Relaxed structures: I4/mmm Ca4Sb2O(001) on I41/amd YPO4(110)

4 cells of Ca4Sb2O(001) on 3 of YPO4(110), with [100] along [1-10]; the film is strained by +3.7% and −3.5% in the plane and +0.2% along its normal. The learned potential PET-MAD placed the film on the substrate, for up to three pairs of terminations. DFT then relaxed up to 6 Å on each side of the interface, with the rest of the substrate held and the rest of the film rigid, and the same atoms of each slab alone.

The interface (48 Ca, 108 O, 24 P, 24 Sb and 24 Y atoms), relaxed in r2SCAN+rVV10:
228
Lattice="-8.2444 5.1166 0 -0.641 -10.2332 0 0 0 56" pbc="T T F"
O -1.847 -8.982 6.68
O -1.956 -6.378 6.669
O -4.382 -3.865 6.68
O -4.491 -1.261 6.669
O -6.916 1.251 6.68
O -7.025 3.856 6.669
P -1.908 -7.677 7.473
P -4.442 -2.561 7.473
P -6.977 2.556 7.473
Y -6.034 -5.118 7.676
Y -0.324 -5.118 7.676
Y -2.859 -0.002 7.676
O -3.186 -7.953 8.364
O -0.639 -7.395 8.375
O -5.72 -2.836 8.364
O -3.174 -2.278 8.375
O -8.255 2.28 8.364
O -5.708 2.838 8.375
O -4.422 -5.461 9.192
O -7.645 -4.77 9.187
O -1.935 -4.77 9.187
O -6.956 -0.344 9.192
O -1.246 -0.344 9.192
O -4.47 0.347 9.187
P -3.177 -5.116 10.032
Y -7.298 -2.558 10.003
Y -1.588 -2.558 10.003
P -5.711 0.001 10.032
P -0.001 0.001 10.032
Y -4.122 2.558 10.003
O -0.849 -8.969 10.881
O -2.967 -6.381 10.877
O -3.383 -3.853 10.881
O -5.501 -1.264 10.877
O -5.918 1.264 10.881
O -8.035 3.852 10.877
O -5.816 -6.378 11.599
O -6.244 -3.856 11.598
O -0.534 -3.856 11.598
O -8.351 -1.262 11.599
O -2.641 -1.262 11.599
O -3.069 1.261 11.598
Y -1.908 -7.675 12.455
P -6.03 -5.117 12.455
P -0.321 -5.117 12.455
Y -4.443 -2.558 12.455
P -2.855 0 12.455
Y -6.977 2.558 12.455
O -7.258 -5.481 13.306
O -1.548 -5.481 13.306
O -4.803 -4.753 13.306
O -4.082 -0.364 13.306
O -7.337 0.364 13.306
O -1.628 0.364 13.306
O -3.536 -7.311 14.03
O -8.525 -2.922 14.03
O -2.815 -2.922 14.03
O -6.07 -2.194 14.03
O -0.36 -2.194 14.03
O -5.35 2.194 14.03
Y -3.175 -5.117 14.881
P -7.298 -2.558 14.881
P -1.588 -2.558 14.881
Y -5.71 0 14.881
Y 0 0 14.881
P -4.122 2.558 14.881
O -4.982 -6.413 15.732
O -7.079 -3.82 15.732
O -1.369 -3.82 15.732
O -7.516 -1.297 15.732
O -1.806 -1.297 15.732
O -3.904 1.297 15.732
O -1.69 -8.936 16.456
O -2.127 -6.413 16.456
O -4.224 -3.82 16.456
O -4.661 -1.297 16.456
O -6.759 1.297 16.456
O -7.196 3.82 16.456
P -1.908 -7.675 17.306
Y -6.03 -5.117 17.306
Y -0.321 -5.117 17.306
P -4.443 -2.558 17.306
Y -2.855 0 17.306
P -6.977 2.558 17.306
O -3.136 -8.039 18.157
O -0.681 -7.311 18.157
O -5.67 -2.922 18.157
O -3.215 -2.194 18.157
O -8.205 2.194 18.157
O -5.75 2.922 18.157
O -4.403 -5.481 18.881
O -7.658 -4.753 18.881
O -1.948 -4.753 18.881
O -6.937 -0.364 18.881
O -1.228 -0.364 18.881
O -4.482 0.364 18.881
P -3.175 -5.117 19.732
Y -7.298 -2.558 19.732
Y -1.588 -2.558 19.732
P -5.71 0 19.732
P 0 0 19.732
Y -4.122 2.558 19.732
O -0.859 -8.969 20.582
O -2.958 -6.381 20.583
O -3.397 -3.85 20.579
O -5.487 -1.263 20.583
O -5.934 1.263 20.582
O -8.024 3.85 20.58
O -5.798 -6.38 21.31
O -0.579 -3.851 21.345
O -6.271 -3.85 21.314
O -8.357 -1.255 21.343
O -2.601 -1.268 21.346
O -3.064 1.252 21.346
Y -1.907 -7.679 22.168
P -6.034 -5.116 22.152
P -0.357 -5.115 22.204
Y -4.424 -2.538 22.162
P -2.823 -0.005 22.207
Y -7 2.539 22.16
O -7.26 -5.516 22.999
O -1.598 -5.494 23.042
O -4.802 -4.715 22.991
O -1.581 0.369 23.045
O -4.048 -0.385 23.058
O -7.376 0.382 23.054
O -6.059 -2.065 23.678
O -5.361 2.059 23.661
O -3.516 -7.293 23.754
O -8.538 -2.96 23.752
O -2.871 -2.9 23.841
O -0.302 -2.224 23.848
P -4.167 2.545 24.547
Y -8.774 -5.097 24.601
Y -3.298 -5.141 24.588
P -7.261 -2.547 24.558
Y -5.721 0.002 24.607
P -1.588 -2.564 24.68
O -5.204 -6.399 25.23
O -6.861 -3.821 25.268
O -1.416 -3.901 25.434
O -7.565 -1.292 25.389
O -1.761 -1.23 25.438
O -3.885 1.295 25.396
Ca -0.635 -5.483 27.165
Ca -2.611 0.332 27.168
Ca -5.02 -3.268 27.943
Sb -3.815 -6.32 28.035
Sb -8.369 -3.956 28.021
Sb -5.757 -0.014 28.008
Ca -6.554 3.21 27.973
Sb -1.657 -2.582 28.374
Ca -1.973 -7.696 30.324
O -4.999 -3.188 30.273
O -6.561 3.147 30.283
Ca -7.046 -1.918 30.409
Ca -3.699 -1.296 30.448
Ca -4.498 1.875 30.411
Ca -6.094 -5.138 30.507
Ca -2.772 -4.546 30.462
Ca -0.54 -0.614 30.465
Ca -7.857 1.251 30.46
O -0.756 -5.801 30.719
O -2.547 0.639 30.721
Sb -4.036 -6.418 32.697
Sb -8.158 -3.859 32.697
Sb -1.655 -2.58 32.697
Sb -5.777 -0.022 32.697
Ca -0.785 -5.778 33.116
Ca -4.908 -3.22 33.116
Ca -2.526 0.617 33.116
Ca -6.648 3.176 33.116
Ca -4.038 -6.418 35.872
Ca -8.16 -3.859 35.872
Ca -1.656 -2.58 35.872
Ca -5.778 -0.022 35.872
Sb -0.786 -5.779 36.294
Sb -4.908 -3.221 36.294
Sb -2.527 0.617 36.294
Sb -6.649 3.175 36.294
Ca -1.977 -7.696 38.568
O -4.039 -6.416 38.566
Ca -6.1 -5.138 38.568
Ca -2.847 -4.498 38.566
O -8.161 -3.857 38.566
O -1.657 -2.578 38.566
Ca -6.969 -1.94 38.566
Ca -3.718 -1.301 38.568
Ca -0.465 -0.661 38.566
O -5.779 -0.02 38.566
Ca -7.84 1.258 38.568
Ca -4.587 1.898 38.566
Sb -0.784 -5.778 40.842
Sb -4.906 -3.22 40.842
Sb -2.525 0.618 40.842
Sb -6.647 3.176 40.842
Ca -4.037 -6.418 41.261
Ca -8.159 -3.86 41.261
Ca -1.656 -2.58 41.261
Ca -5.778 -0.022 41.261
Ca -0.786 -5.778 44.017
Ca -4.908 -3.22 44.017
Ca -2.526 0.618 44.017
Ca -6.649 3.176 44.017
Sb -4.038 -6.419 44.438
Sb -8.16 -3.86 44.438
Sb -1.657 -2.581 44.438
Sb -5.779 -0.023 44.438
Ca -1.977 -7.7 46.706
Ca -6.099 -5.141 46.706
Ca -2.846 -4.5 46.728
Ca -6.968 -1.942 46.728
Ca -3.718 -1.304 46.706
Ca -0.465 -0.663 46.728
Ca -7.84 1.254 46.706
Ca -4.587 1.896 46.728
O -0.787 -5.778 46.783
O -4.909 -3.22 46.783
O -2.527 0.618 46.783
O -6.65 3.176 46.783
Sb -4.039 -6.417 49.014
Sb -8.162 -3.859 49.014
Sb -1.658 -2.579 49.014
Sb -5.78 -0.021 49.014
Ca -0.787 -5.778 49.25
Ca -4.909 -3.22 49.25
Ca -2.527 0.617 49.25
Ca -6.649 3.176 49.25

The strained slab of I4/mmm Ca4Sb2O(001) alone (48 Ca, 12 O and 24 Sb atoms), relaxed in r2SCAN+rVV10:
84
Lattice="-8.2444 5.1166 0 -0.641 -10.2332 0 0 0 34.56" pbc="T T F"
Ca -0.86 -5.781 6.594
Ca -4.984 -3.223 6.592
Ca -2.601 0.617 6.594
Ca -6.723 3.174 6.593
Sb -4.113 -6.419 6.829
Sb -8.236 -3.861 6.829
Sb -1.733 -2.582 6.829
Sb -5.853 -0.021 6.829
Ca -2.05 -7.701 9.14
O -0.861 -5.78 9.057
Ca -6.173 -5.142 9.139
Ca -2.921 -4.502 9.117
O -4.983 -3.222 9.058
Ca -7.043 -1.943 9.115
Ca -3.792 -1.305 9.139
Ca -0.54 -0.664 9.117
O -2.601 0.615 9.058
Ca -7.913 1.254 9.139
Ca -4.661 1.894 9.117
O -6.724 3.174 9.056
Sb -4.112 -6.42 11.414
Sb -8.234 -3.861 11.414
Sb -1.73 -2.582 11.414
Sb -5.852 -0.024 11.414
Ca -0.861 -5.78 11.833
Ca -4.983 -3.222 11.833
Ca -2.602 0.615 11.833
Ca -6.724 3.174 11.833
Ca -4.113 -6.42 14.59
Ca -8.235 -3.861 14.59
Ca -1.732 -2.582 14.59
Ca -5.854 -0.024 14.59
Sb -0.862 -5.781 15.011
Sb -4.984 -3.223 15.011
Sb -2.602 0.615 15.011
Sb -6.724 3.173 15.011
Ca -2.053 -7.699 17.286
O -4.114 -6.418 17.284
Ca -6.175 -5.14 17.286
Ca -2.922 -4.5 17.284
O -8.236 -3.86 17.284
O -1.733 -2.58 17.284
Ca -7.044 -1.942 17.284
Ca -3.794 -1.303 17.286
Ca -0.541 -0.663 17.284
O -5.855 -0.022 17.284
Ca -7.916 1.255 17.286
Ca -4.663 1.895 17.284
Sb -0.86 -5.78 19.559
Sb -4.982 -3.222 19.559
Sb -2.6 0.616 19.559
Sb -6.723 3.174 19.559
Ca -4.113 -6.42 19.978
Ca -8.235 -3.862 19.978
Ca -1.731 -2.583 19.978
Ca -5.853 -0.024 19.978
Ca -0.861 -5.78 22.735
Ca -4.984 -3.222 22.735
Ca -2.602 0.616 22.735
Ca -6.724 3.174 22.735
Sb -4.114 -6.421 23.156
Sb -8.236 -3.862 23.156
Sb -1.732 -2.583 23.156
Sb -5.854 -0.025 23.156
Ca -2.052 -7.702 25.423
Ca -6.175 -5.143 25.423
Ca -2.922 -4.502 25.446
Ca -7.044 -1.944 25.446
Ca -3.793 -1.306 25.423
Ca -0.54 -0.665 25.446
Ca -7.915 1.252 25.423
Ca -4.662 1.893 25.446
O -0.862 -5.78 25.5
O -4.984 -3.222 25.5
O -2.603 0.616 25.5
O -6.725 3.174 25.5
Sb -4.115 -6.419 27.732
Sb -8.237 -3.861 27.732
Sb -1.733 -2.582 27.732
Sb -5.855 -0.023 27.732
Ca -0.862 -5.78 27.968
Ca -4.984 -3.222 27.968
Ca -2.603 0.615 27.968
Ca -6.725 3.174 27.968
